Relaxed structures: Cr(110) on LiAlO2(100) (γ-LiAlO2 structure)

The metal film is strained to fit the substrate, and the learned potential PET-MAD placed it. DFT then relaxed the substrate's upper half and the film's two nearest planes, with the rest of the film rigid.

The substrate's slab alone (24 Al, 24 Li and 48 O atoms), relaxed in r2SCAN+rVV10:
96
Lattice="5.1427 0 0 0 18.699 0 0 0 27.5755" pbc="T T F"
O 3.556 4.711 5.5
O 3.556 10.944 5.5
O 3.556 17.177 5.5
Li 1.772 4.626 5.553
Li 1.772 10.859 5.553
Li 1.772 17.092 5.553
O 3.462 1.395 5.662
O 3.462 7.628 5.662
O 3.462 13.861 5.662
Al 1.791 1.472 5.856
Al 1.791 7.705 5.856
Al 1.791 13.938 5.856
O 0.86 0.061 5.994
Li 4.214 3.12 5.992
O 0.86 6.294 5.994
Li 4.214 9.353 5.992
O 0.86 12.527 5.994
Li 4.214 15.586 5.992
Al 4.231 6.111 6.153
Al 4.231 12.344 6.153
Al 4.231 18.577 6.153
O 1.057 2.955 6.252
O 1.057 9.188 6.252
O 1.057 15.421 6.252
Al 0.855 3.137 8.02
O 4.117 6.112 7.959
Al 0.855 9.37 8.02
O 4.117 12.345 7.959
Al 0.855 15.603 8.02
O 4.117 18.578 7.959
Li 0.889 6.19 8.099
Li 0.889 12.423 8.099
Li 0.889 18.656 8.099
O 4.273 3.225 8.186
O 4.273 9.458 8.186
O 4.273 15.691 8.186
O 1.718 4.545 8.563
O 1.718 10.778 8.563
O 1.718 17.011 8.563
Li 3.53 1.558 8.671
Al 3.472 4.675 8.729
Li 3.53 7.791 8.671
Al 3.472 10.908 8.729
Li 3.53 14.024 8.671
Al 3.472 17.141 8.729
O 1.504 1.688 8.777
O 1.504 7.921 8.777
O 1.504 14.154 8.777
Al 1.685 1.617 10.54
O 3.623 4.834 10.494
Al 1.685 7.85 10.54
O 3.623 11.067 10.494
Al 1.685 14.083 10.54
O 3.623 17.3 10.494
Li 1.645 4.664 10.612
Li 1.645 10.897 10.612
Li 1.645 17.13 10.612
O 3.424 1.443 10.676
O 3.424 7.676 10.676
O 3.424 13.909 10.676
O 0.887 0.153 11.213
O 0.887 6.386 11.213
O 0.887 12.619 11.213
Al 4.205 0.024 11.303
O 1.051 3.038 11.291
Al 4.205 6.257 11.303
O 1.051 9.271 11.291
Al 4.205 12.49 11.303
O 1.051 15.504 11.291
Li 4.15 3.142 11.355
Li 4.15 9.375 11.355
Li 4.15 15.608 11.355
Al 0.915 0.026 13.132
Al 0.88 3.119 13.096
O 4.278 6.217 13.07
Al 0.915 6.259 13.132
Al 0.88 9.352 13.096
O 4.278 12.45 13.07
Al 0.915 12.492 13.132
Al 0.88 15.585 13.096
O 4.278 18.683 13.07
O 4.312 3.128 13.274
O 4.312 9.361 13.274
O 4.312 15.594 13.274
O 1.588 4.705 13.525
O 1.588 10.938 13.525
O 1.588 17.171 13.525
O 1.583 1.555 13.625
O 1.583 7.788 13.625
O 1.583 14.021 13.625
Li 3.454 1.608 13.717
Li 3.446 4.633 13.723
Li 3.454 7.841 13.717
Li 3.446 10.866 13.723
Li 3.454 14.074 13.717
Li 3.446 17.099 13.723

The strained film alone (64 Cr atoms), relaxed in r2SCAN+rVV10:
64
Lattice="5.1427 0 0 0 18.699 0 0 0 27.5755" pbc="T T F"
Cr 2.254 0.706 15.858
Cr 4.825 0.706 15.858
Cr 0.325 3.043 15.858
Cr 2.897 3.043 15.858
Cr 0.968 5.381 15.858
Cr 3.54 5.381 15.858
Cr 1.611 7.718 15.858
Cr 4.182 7.718 15.858
Cr 2.254 10.055 15.858
Cr 4.825 10.055 15.858
Cr 0.325 12.393 15.858
Cr 2.897 12.393 15.858
Cr 0.968 14.73 15.858
Cr 3.54 14.73 15.858
Cr 1.611 17.067 15.858
Cr 4.183 17.067 15.858
Cr 1.29 1.875 17.965
Cr 3.861 1.875 17.965
Cr 1.932 4.212 17.965
Cr 4.504 4.212 17.965
Cr 0.004 6.549 17.965
Cr 2.575 6.549 17.965
Cr 0.647 8.887 17.965
Cr 3.218 8.887 17.965
Cr 1.29 11.224 17.965
Cr 3.861 11.224 17.965
Cr 1.932 13.562 17.965
Cr 4.504 13.562 17.965
Cr 0.004 15.899 17.965
Cr 2.575 15.899 17.965
Cr 0.647 18.236 17.965
Cr 3.218 18.236 17.965
Cr 2.254 0.706 20.079
Cr 4.825 0.706 20.079
Cr 0.325 3.043 20.079
Cr 2.897 3.043 20.079
Cr 0.968 5.381 20.079
Cr 3.54 5.381 20.079
Cr 1.611 7.718 20.079
Cr 4.182 7.718 20.079
Cr 2.254 10.056 20.079
Cr 4.825 10.056 20.079
Cr 0.325 12.393 20.079
Cr 2.897 12.393 20.079
Cr 0.968 14.73 20.079
Cr 3.54 14.73 20.079
Cr 1.611 17.068 20.079
Cr 4.182 17.068 20.079
Cr 1.29 1.875 22.162
Cr 3.861 1.875 22.162
Cr 1.933 4.212 22.162
Cr 4.504 4.212 22.162
Cr 0.004 6.549 22.162
Cr 2.575 6.549 22.162
Cr 0.647 8.887 22.162
Cr 3.218 8.887 22.162
Cr 1.29 11.224 22.162
Cr 3.861 11.224 22.162
Cr 1.932 13.562 22.162
Cr 4.504 13.562 22.162
Cr 0.004 15.899 22.162
Cr 2.575 15.899 22.162
Cr 0.647 18.236 22.162
Cr 3.218 18.236 22.162
